Relaxed structures from a DFT study of Si on As's site at the Ga core of the 30° Shockley partial in GaAs (F-43m)

They can include metastable forms and reference structures, such as a clean host or a free molecule. Learned potentials proposed many of the starting structures, and made any amorphous part.

The defect in the perfect supercell (As287Ga288Si, charge +1), relaxed in r2SCAN:
576
Lattice="20.8284 -19.6372 0 20.8284 19.6372 0 0 0 16.0337" pbc="T T T"
As 20.829 -17.181 -0.001
Ga 23.142 -16.363 0
As 16.2 -13.908 0
As 23.142 -13.908 0
Ga 18.514 -13.091 0
Ga 25.455 -13.091 0.001
As 11.572 -10.637 0
As 18.514 -10.635 0
As 25.455 -10.636 0.001
Ga 13.885 -9.82 0.001
Ga 20.828 -9.818 0.001
Ga 27.769 -9.817 0.001
As 13.886 -7.362 0
As 20.828 -7.362 0.001
As 27.772 -7.362 0.001
Ga 9.256 -6.547 0
Ga 16.2 -6.545 0.001
Ga 23.142 -6.545 0.001
As 9.257 -4.09 -0.001
As 16.2 -4.088 0
As 23.143 -4.09 0.001
As 30.094 -4.083 0.008
Ga 4.627 -3.273 0
Ga 11.57 -3.273 0
Ga 18.514 -3.271 0.001
Ga 25.459 -3.276 0
As 4.628 -0.817 -0.001
As 11.571 -0.815 0
As 18.515 -0.815 0
As 25.46 -0.819 0
As 32.399 -0.833 0.004
Ga -0.003 0 0
Ga 6.941 0 0
Ga 13.885 0.002 0
Ga 20.83 0.001 0.001
As 6.942 2.456 0
As 13.886 2.459 0
As 20.83 2.457 0
As 27.774 2.451 -0.001
As 34.716 2.451 -0.002
Ga 9.255 3.274 0.001
Ga 16.2 3.276 0
Ga 23.145 3.273 0
Ga 30.089 3.267 -0.001
Ga 37.027 3.27 -0.002
As 9.256 5.731 0
As 16.2 5.733 -0.001
As 23.143 5.729 -0.001
As 30.087 5.726 -0.001
Ga 25.458 6.545 0
Ga 32.4 6.542 0
Ga 11.569 6.55 0.001
Ga 18.514 6.551 0
As 11.571 9.006 -0.001
As 18.513 9.006 -0.001
As 25.457 9.001 -0.001
Ga 13.885 9.826 0.004
Ga 20.827 9.822 0
Ga 27.77 9.817 0
As 27.771 12.274 -0.001
Ga 16.187 13.103 0.002
Ga 23.14 13.093 0
As 23.143 15.548 -0.001
Ga 18.51 16.361 0.004
Ga 19.67 -16.365 2.003
As 19.671 -13.909 2.004
As 26.614 -13.908 2.004
Ga 15.043 -13.093 2.004
Ga 21.984 -13.091 2.005
As 15.043 -10.635 2.004
As 21.984 -10.635 2.005
As 28.929 -10.633 2.004
Ga 10.414 -9.821 2.005
Ga 17.357 -9.818 2.005
Ga 24.298 -9.818 2.005
Ga 31.242 -9.811 2.004
As 10.414 -7.363 2.004
As 17.357 -7.361 2.005
As 24.298 -7.363 2.005
As 31.246 -7.356 1.999
Ga 12.728 -6.546 2.005
Ga 19.671 -6.545 2.006
Ga 26.613 -6.546 2.004
Ga 33.564 -6.538 1.998
As 5.786 -4.09 2.003
As 12.729 -4.089 2.004
As 19.671 -4.088 2.005
As 26.61 -4.091 2.007
As 33.548 -4.081 2
Ga 8.099 -3.273 2.005
Ga 15.042 -3.272 2.005
Ga 21.986 -3.272 2.005
Ga 28.927 -3.281 2.001
Ga 35.867 -3.285 1.994
As 1.158 -0.816 2.003
As 8.1 -0.817 2.004
As 15.043 -0.814 2.004
As 21.987 -0.816 2.004
As 28.932 -0.821 2.004
As 35.87 -0.822 1.998
Ga 3.47 0.001 2.004
Ga 10.413 0.001 2.005
Ga 17.357 0.002 2.005
Ga 24.303 -0.002 2.004
Ga 31.248 -0.006 1.998
Ga 38.181 -0.005 2.001
As 3.472 2.456 2.004
As 10.414 2.457 2.004
As 17.358 2.459 2.004
As 24.302 2.455 2.004
As 31.244 2.455 2.004
As 38.186 2.454 2.003
Ga 5.785 3.274 2.005
Ga 12.727 3.275 2.005
Ga 19.672 3.276 2.004
Ga 26.617 3.269 2.004
Ga 33.558 3.267 2.002
As 12.728 5.732 2.004
As 19.671 5.731 2.003
As 26.615 5.726 2.004
As 33.558 5.727 2.004
Ga 8.098 6.549 2.005
Ga 15.042 6.548 2.006
Ga 21.986 6.548 2.004
Ga 28.929 6.543 2.004
As 15.043 9.003 2.005
As 21.985 9.003 2.003
As 28.929 9 2.004
Ga 17.355 9.824 2.005
Ga 24.299 9.819 2.004
As 17.356 12.279 2.001
As 24.299 12.275 2.003
Ga 19.669 13.094 2.005
Ga 26.613 13.091 2.004
As 19.677 15.549 2.005
Ga 21.987 16.365 2.006
As 20.828 -17.181 4.007
Ga 23.141 -16.364 4.008
As 16.2 -13.909 4.008
As 23.142 -13.908 4.008
Ga 18.514 -13.092 4.009
Ga 25.456 -13.09 4.009
As 11.572 -10.637 4.008
As 18.514 -10.635 4.009
As 25.457 -10.635 4.009
Ga 13.885 -9.819 4.009
Ga 20.828 -9.818 4.01
Ga 27.771 -9.817 4.009
As 13.885 -7.362 4.008
As 20.827 -7.362 4.009
As 27.773 -7.362 4.008
Ga 9.256 -6.547 4.009
Ga 16.199 -6.545 4.009
Ga 23.142 -6.545 4.01
Ga 30.089 -6.545 4.006
As 9.258 -4.09 4.008
As 16.199 -4.088 4.008
As 23.14 -4.09 4.01
As 30.087 -4.089 4.008
As 37.028 -4.088 4.005
Ga 4.629 -3.272 4.009
Ga 11.571 -3.272 4.009
Ga 18.513 -3.271 4.009
Ga 25.455 -3.275 4.011
Ga 32.406 -3.281 4.006
As 4.629 -0.817 4.008
As 11.572 -0.816 4.008
As 18.515 -0.815 4.008
As 25.459 -0.818 4.009
As 32.401 -0.82 4.006
As 39.342 -0.817 4.006
Ga -0.002 0 4.008
Ga 6.942 0.001 4.009
Ga 13.885 0.002 4.009
Ga 20.83 0.001 4.009
Ga 27.775 -0.005 4.007
Ga 34.715 -0.008 4.004
As 6.943 2.457 4.008
As 13.886 2.459 4.008
As 20.829 2.457 4.008
As 27.773 2.453 4.008
As 34.715 2.452 4.007
Ga 9.256 3.275 4.009
Ga 16.2 3.275 4.009
Ga 23.144 3.273 4.009
Ga 30.087 3.27 4.009
Ga 37.028 3.27 4.007
As 9.257 5.731 4.009
As 16.201 5.731 4.009
As 23.143 5.729 4.008
As 30.086 5.728 4.008
Ga 11.57 6.55 4.009
Ga 18.514 6.549 4.009
Ga 25.457 6.545 4.008
Ga 32.4 6.543 4.008
As 11.571 9.005 4.008
As 18.514 9.004 4.008
As 25.457 9.001 4.008
Ga 13.886 9.823 4.009
Ga 20.828 9.821 4.009
Ga 27.77 9.818 4.008
As 13.885 12.277 4.007
As 20.829 12.276 4.007
As 27.771 12.274 4.008
Ga 16.199 13.093 4.008
Ga 23.142 13.093 4.009
As 23.146 15.548 4.008
Ga 18.513 16.363 4.007
Ga 19.67 -16.365 6.012
As 19.671 -13.908 6.012
As 26.614 -13.907 6.013
Ga 15.043 -13.093 6.013
Ga 21.985 -13.09 6.013
As 15.043 -10.635 6.013
As 21.985 -10.635 6.013
As 28.929 -10.633 6.013
Ga 10.414 -9.82 6.013
Ga 17.356 -9.818 6.013
Ga 24.299 -9.817 6.014
As 10.414 -7.363 6.012
As 17.356 -7.361 6.013
As 24.3 -7.362 6.013
As 31.244 -7.36 6.013
Ga 12.728 -6.546 6.013
Ga 19.67 -6.544 6.014
Ga 26.615 -6.546 6.014
Ga 33.56 -6.545 6.013
As 5.788 -4.09 6.012
As 12.729 -4.089 6.013
As 19.669 -4.088 6.013
As 26.614 -4.09 6.013
As 33.558 -4.089 6.012
Ga 8.1 -3.273 6.013
Ga 15.042 -3.271 6.013
Ga 21.983 -3.272 6.014
Ga 28.931 -3.278 6.014
Ga 35.873 -3.277 6.012
As 1.157 -0.816 6.011
As 8.101 -0.817 6.012
As 15.043 -0.814 6.013
As 21.986 -0.816 6.013
As 28.931 -0.82 6.012
As 35.871 -0.819 6.011
Ga 3.47 0.001 6.012
Ga 10.413 0.001 6.013
Ga 17.357 0.002 6.013
Ga 24.302 -0.001 6.014
Ga 31.247 -0.005 6.012
Ga 38.184 -0.003 6.012
As 3.471 2.456 6.012
As 10.414 2.458 6.013
As 17.358 2.458 6.013
As 24.301 2.455 6.012
As 31.244 2.454 6.012
As 38.186 2.455 6.012
Ga 5.784 3.274 6.013
Ga 12.727 3.276 6.013
Ga 19.672 3.275 6.013
Ga 26.616 3.27 6.013
Ga 33.559 3.268 6.012
As 12.728 5.732 6.013
As 19.672 5.731 6.012
As 26.615 5.727 6.012
As 33.558 5.727 6.012
Ga 8.099 6.548 6.013
Ga 15.042 6.549 6.013
Ga 21.986 6.547 6.013
Ga 28.928 6.545 6.013
As 15.043 9.005 6.013
As 21.986 9.002 6.012
As 28.928 9.002 6.012
Ga 10.414 9.822 6.013
Ga 17.357 9.822 6.013
Ga 24.3 9.819 6.013
As 17.358 12.277 6.012
As 24.301 12.274 6.012
Ga 19.671 13.094 6.013
Ga 26.613 13.091 6.013
As 19.672 15.549 6.011
Ga 21.985 16.365 6.012
As 20.828 -17.181 8.016
Ga 23.142 -16.363 8.017
As 16.2 -13.909 8.016
As 23.142 -13.908 8.017
Ga 18.514 -13.091 8.017
Ga 25.456 -13.09 8.017
As 11.572 -10.636 8.017
As 18.514 -10.635 8.017
As 25.457 -10.635 8.017
Ga 13.885 -9.819 8.017
Ga 20.828 -9.817 8.018
Ga 27.771 -9.816 8.018
As 13.885 -7.362 8.017
As 20.828 -7.362 8.017
As 27.773 -7.361 8.018
Ga 9.256 -6.546 8.017
Ga 16.199 -6.545 8.018
Ga 23.142 -6.545 8.018
Ga 30.089 -6.545 8.022
As 9.258 -4.09 8.017
As 16.199 -4.088 8.017
As 23.14 -4.09 8.016
As 30.087 -4.089 8.018
As 37.028 -4.088 8.018
Ga 4.63 -3.272 8.016
Ga 11.571 -3.272 8.017
Ga 18.514 -3.271 8.018
Ga 25.455 -3.275 8.018
Ga 32.406 -3.28 8.019
As 4.629 -0.817 8.016
As 11.572 -0.815 8.017
As 18.515 -0.815 8.017
As 25.459 -0.818 8.017
As 32.4 -0.819 8.017
As 39.342 -0.817 8.017
Ga -0.002 0 8.017
Ga 6.942 0.001 8.017
Ga 13.885 0.002 8.017
Ga 20.83 0.002 8.018
Ga 27.775 -0.005 8.019
Ga 34.715 -0.007 8.02
As 6.943 2.457 8.016
As 13.886 2.459 8.017
As 20.829 2.457 8.017
As 27.773 2.453 8.016
As 34.715 2.453 8.017
Ga 9.256 3.275 8.017
Ga 16.2 3.275 8.018
Ga 23.145 3.273 8.018
Ga 30.087 3.271 8.016
Ga 37.028 3.27 8.017
As 9.257 5.731 8.017
As 16.201 5.731 8.017
As 23.144 5.729 8.017
As 30.086 5.729 8.016
Ga 18.514 6.549 8.018
Ga 25.458 6.545 8.018
Ga 32.4 6.543 8.017
Ga 11.57 6.55 8.017
As 11.571 9.006 8.018
As 18.514 9.005 8.017
As 25.457 9.001 8.017
Ga 13.885 9.823 8.018
Ga 20.828 9.821 8.017
Ga 27.771 9.818 8.018
As 13.885 12.278 8.019
As 20.829 12.276 8.016
As 27.771 12.274 8.017
Ga 16.199 13.094 8.018
Ga 23.142 13.093 8.017
As 23.146 15.548 8.014
Ga 18.513 16.363 8.017
Ga 19.67 -16.364 10.021
As 19.671 -13.908 10.021
As 26.614 -13.907 10.021
Ga 15.043 -13.092 10.021
Ga 21.985 -13.09 10.021
As 15.043 -10.635 10.021
As 21.985 -10.635 10.021
As 28.929 -10.633 10.022
Ga 10.414 -9.82 10.021
Ga 17.357 -9.818 10.021
Ga 24.299 -9.818 10.022
Ga 31.242 -9.81 10.024
As 10.414 -7.363 10.021
As 17.357 -7.361 10.021
As 24.299 -7.363 10.021
As 31.246 -7.356 10.027
Ga 12.728 -6.546 10.022
Ga 19.671 -6.544 10.022
Ga 26.614 -6.546 10.024
Ga 33.563 -6.536 10.03
As 5.786 -4.09 10.02
As 12.729 -4.089 10.021
As 19.671 -4.088 10.021
As 26.61 -4.09 10.019
As 33.547 -4.08 10.023
Ga 8.099 -3.273 10.021
Ga 15.042 -3.271 10.022
Ga 21.986 -3.272 10.023
Ga 28.927 -3.28 10.027
Ga 35.866 -3.284 10.03
As 1.159 -0.816 10.02
As 8.1 -0.816 10.021
As 15.043 -0.814 10.021
As 21.987 -0.816 10.021
As 28.932 -0.82 10.021
As 35.87 -0.821 10.024
Ga 3.471 0.001 10.02
Ga 10.413 0.001 10.021
Ga 17.358 0.002 10.022
Ga 24.303 -0.002 10.023
Ga 31.248 -0.003 10.026
Ga 38.181 -0.004 10.023
As 3.472 2.457 10.02
As 10.414 2.458 10.021
As 17.358 2.459 10.021
As 24.302 2.455 10.021
As 31.244 2.457 10.018
As 38.186 2.455 10.021
Ga 5.785 3.275 10.021
Ga 12.727 3.276 10.021
Ga 19.673 3.276 10.022
Ga 26.617 3.27 10.023
Ga 33.558 3.268 10.022
As 12.728 5.733 10.021
As 19.672 5.732 10.021
As 26.615 5.727 10.021
As 33.558 5.728 10.021
Ga 8.099 6.549 10.022
Ga 15.042 6.549 10.021
Ga 21.986 6.548 10.022
Ga 28.929 6.543 10.022
As 15.043 9.004 10.021
As 21.986 9.003 10.021
As 28.929 9 10.021
Ga 17.356 9.825 10.022
Ga 24.299 9.82 10.021
As 17.356 12.28 10.023
As 24.3 12.275 10.021
Ga 19.669 13.095 10.021
Ga 26.613 13.092 10.021
As 19.677 15.55 10.018
Ga 21.988 16.366 10.019
As 20.829 -17.18 12.024
Ga 23.142 -16.363 12.025
As 16.201 -13.908 12.024
As 23.142 -13.908 12.025
Ga 18.514 -13.091 12.025
Ga 25.456 -13.09 12.026
As 11.572 -10.637 12.025
As 18.514 -10.634 12.025
As 25.456 -10.635 12.025
Ga 13.885 -9.82 12.026
Ga 20.828 -9.817 12.026
Ga 27.769 -9.816 12.027
As 13.886 -7.362 12.025
As 20.828 -7.362 12.025
As 27.772 -7.362 12.026
Ga 9.256 -6.547 12.026
Ga 16.2 -6.545 12.026
Ga 23.142 -6.545 12.027
Ga 30.087 -6.538 12.037
As 9.257 -4.09 12.025
As 16.2 -4.088 12.025
As 23.143 -4.089 12.026
As 30.094 -4.082 12.017
As 37.033 -4.078 12.035
Ga 4.628 -3.272 12.025
Ga 11.57 -3.272 12.026
Ga 18.514 -3.271 12.026
Ga 25.459 -3.276 12.028
As 4.629 -0.816 12.024
As 11.572 -0.815 12.025
As 18.515 -0.815 12.025
As 25.461 -0.819 12.026
As 32.398 -0.83 12.017
As 39.344 -0.816 12.025
Ga -0.002 0.001 12.024
Ga 6.941 0.001 12.025
Ga 13.885 0.002 12.026
Ga 20.83 0.001 12.027
Ga 27.778 -0.007 12.029
Ga 34.709 -0.012 12.036
As 6.943 2.457 12.025
As 13.886 2.46 12.025
As 20.83 2.457 12.025
As 27.774 2.452 12.025
As 34.716 2.452 12.025
Ga 9.255 3.275 12.025
Ga 16.2 3.276 12.026
Ga 23.145 3.273 12.026
Ga 30.089 3.267 12.027
Ga 37.027 3.271 12.026
As 9.256 5.731 12.025
As 16.2 5.733 12.025
As 23.144 5.729 12.025
As 30.087 5.726 12.025
Ga 25.458 6.545 12.026
Ga 32.4 6.542 12.025
Ga 11.569 6.551 12.025
Ga 18.514 6.551 12.026
As 11.571 9.007 12.027
As 18.513 9.007 12.026
As 25.457 9.001 12.025
Ga 13.884 9.828 12.024
Ga 20.827 9.823 12.025
Ga 27.77 9.818 12.026
As 13.878 12.278 12.037
As 20.827 12.278 12.025
As 27.771 12.274 12.025
Ga 16.187 13.104 12.024
Ga 23.14 13.093 12.025
As 23.143 15.549 12.024
Ga 18.511 16.362 12.02
Ga 32.436 -3.307 12.087
Ga 19.673 -16.361 14.029
As 19.673 -13.905 14.029
As 26.612 -13.909 14.03
Ga 15.043 -13.094 14.03
Ga 21.986 -13.089 14.03
As 15.043 -10.635 14.029
As 21.985 -10.634 14.03
As 28.925 -10.638 14.03
Ga 10.414 -9.821 14.03
Ga 17.357 -9.819 14.03
Ga 24.299 -9.817 14.031
Ga 31.235 -9.814 14.031
As 10.414 -7.363 14.029
As 17.357 -7.361 14.03
As 24.299 -7.362 14.03
As 31.253 -7.366 14.03
Ga 12.728 -6.546 14.03
Ga 19.671 -6.545 14.031
Ga 26.614 -6.546 14.031
Ga 33.549 -6.472 14.033
As 5.786 -4.09 14.029
As 12.729 -4.089 14.029
As 19.671 -4.088 14.03
As 26.618 -4.09 14.03
Si 33.559 -4.085 14.027
Ga 8.099 -3.273 14.03
Ga 15.042 -3.272 14.03
Ga 21.986 -3.273 14.031
Ga 28.94 -3.287 14.03
Ga 35.797 -3.301 14.029
As 1.157 -0.816 14.028
As 8.1 -0.816 14.029
As 15.043 -0.814 14.029
As 21.987 -0.817 14.03
As 28.937 -0.825 14.029
As 35.884 -0.826 14.028
Ga 3.469 0 14.029
Ga 10.413 0.001 14.03
Ga 17.358 0.002 14.03
Ga 24.303 -0.002 14.03
Ga 31.257 -0.015 14.029
Ga 38.18 0.002 14.028
As 31.245 2.449 14.029
As 3.471 2.456 14.029
As 10.414 2.458 14.029
As 17.358 2.459 14.029
As 24.302 2.454 14.029
As 38.19 2.461 14.028
Ga 5.783 3.272 14.03
Ga 12.727 3.276 14.03
Ga 19.673 3.276 14.03
Ga 26.617 3.269 14.03
Ga 33.558 3.266 14.029
As 12.728 5.734 14.029
As 19.672 5.732 14.029
As 26.615 5.727 14.029
As 33.558 5.727 14.029
Ga 8.096 6.545 14.03
Ga 21.986 6.548 14.03
Ga 28.929 6.543 14.03
Ga 15.042 6.552 14.03
As 15.041 9.009 14.029
As 21.985 9.004 14.029
As 28.929 9 14.029
Ga 17.354 9.829 14.03
Ga 24.299 9.82 14.03
As 17.351 12.283 14.029
As 24.299 12.275 14.029
Ga 19.664 13.096 14.029
Ga 26.612 13.091 14.03
As 19.671 15.551 14.028
Ga 21.982 16.365 14.029
Ga 30.086 -6.539 16.025
As 37.033 -4.079 16.02
Ga 32.436 -3.311 15.973
As 39.344 -0.817 16.031
Ga 27.778 -0.007 16.031
Ga 34.709 -0.013 16.022
As 13.879 12.276 16.022
As 20.827 12.277 16.032
